Relaxed crystal structures

Zr2BeSi (P21/m), relaxed in r2SCAN:
{"group": "P2_1/m", "cell": {"a": 5.292, "b": 3.629, "c": 7.556, "beta": 109.99}, "sites": [["Zr", "2e", 0.2126, 0.25, 0.4239], ["Zr", "2e", 0.7229, 0.25, 0.9326], ["Be", "2e", 0.1473, 0.25, 0.7832], ["Si", "2e", 0.6463, 0.25, 0.2848]]}

Zr2AgCd (P4mm), relaxed in r2SCAN:
{"group": "P4mm", "cell": {"a": 3.195, "c": 8.261}, "sites": [["Zr", "1a", 0, 0, 0], ["Zr", "1b", 0.5, 0.5, 0.2638], ["Ag", "1a", 0, 0, 0.5087], ["Cd", "1b", 0.5, 0.5, 0.728]]}

HfZr2N (Cmc21), relaxed in r2SCAN:
{"group": "Cmc2_1", "cell": {"a": 3.236, "b": 17.011, "c": 5.204}, "sites": [["Hf", "4a", 0, 0.1144, 0], ["Zr", "4a", 0, 0.2226, 0.4789], ["Zr", "4a", 0, 0.4418, -0.0003], ["N", "4a", 0, 0.3344, 0.7323]]}

HfZr2N (C2221), relaxed in r2SCAN:
{"group": "C222_1", "cell": {"a": 5.665, "b": 9.692, "c": 5.247}, "sites": [["Hf", "4a", 0.3533, 0, 0], ["Zr", "8c", 0.8274, 0.1731, -0.0005], ["N", "4b", 0, 0.3347, 0.25]]}

Zr2BeSi (Amm2), relaxed in r2SCAN:
{"group": "Amm2", "cell": {"a": 3.639, "b": 3.793, "c": 9.898}, "sites": [["Zr", "2a", 0, 0, 0.144], ["Zr", "2b", 0.5, 0, 0.8528], ["Be", "2a", 0, 0, 0.428], ["Si", "2b", 0.5, 0, 0.5649]]}
